Crystal record: MgIr2S6 (Cmmm)

This crystal was modelled from MgIr2O6 (P42/mnm; itself a constructed crystal) by rearranging the Mg and Ir atoms into a pattern of space group Cmmm, then replacing O by S.

We optimised the atoms and lattice with plane-wave r2SCAN in VASP, keeping the symmetry. For comparison we relaxed it with PBEsol (Quantum ESPRESSO) and the machine-learned potential MACE-MPA-0.

Computing times, on virtual CPUs of a shared Intel Xeon server
Method | k-points | One run
r2SCAN (VASP) | 6×6×3 | not given
PBEsol (Quantum ESPRESSO) | 6×6×3 | 3.8 min on 16 CPUs
MS1 (VASP) | 6×6×3 | not given
MACE-MPA-0 | n/a | under 1 s on 1 CPU
One run is the wall time to compute the 18-atom cell from scratch, at fixed geometry with those k-points, plus any analysis of its bands, orbitals and charges, which differs between methods.

A machine-learned potential finds that this structure, once disturbed, distorts and gains at least 194 meV per atom. The formation energy's elemental references include the S8 molecule. The density of states is a broadened average over interpolated bands, and can be 20% or more from the value at the Fermi level itself.

The crystal is orthorhombic (Cmmm). Its primitive cell in POSCAR format:
MgIr2S6
1.0
5.5111 0.0418 0
0.0418 5.5111 0
0 0 11.1078
S Mg Ir
12 2 4
Direct
0.3252 0.3252 0.9977
0.6919 0.6919 0.9977
0.2058 0.8112 0.5054
0.8112 0.2058 0.5054
0.3252 0.3252 0.3357
0.7023 0.7023 0.6667
0.2058 0.8112 0.8279
0.807 0.21 0.1667
0.6919 0.6919 0.3357
0.3147 0.3147 0.6667
0.8112 0.2058 0.8279
0.21 0.807 0.1667
0.0085 0.0085 0.0005
0.0085 0.0085 0.3328
0.5085 0.5085 0.501
0.0085 0.0085 0.6667
0.5085 0.5085 0.8323
0.5085 0.5085 0.1667

At 0 K, MACE-MPA-0 finds it unstable, with imaginary vibration at the zone centre (down to 63i cm⁻¹).

Method | Formation energy (eV/atom) | Volume per atom (Å³) | Density of states within 0.4 eV of E_F (states/eV per atom)
r2SCAN | −0.366 | 18.74 | 0.73
PBEsol | −0.329 | 18.32 | 0.74
MACE-MPA-0 | −0.227 | 19.10 | n/a

It has no band gap in r2SCAN, and the states at the Fermi level are mainly S p and Ir d.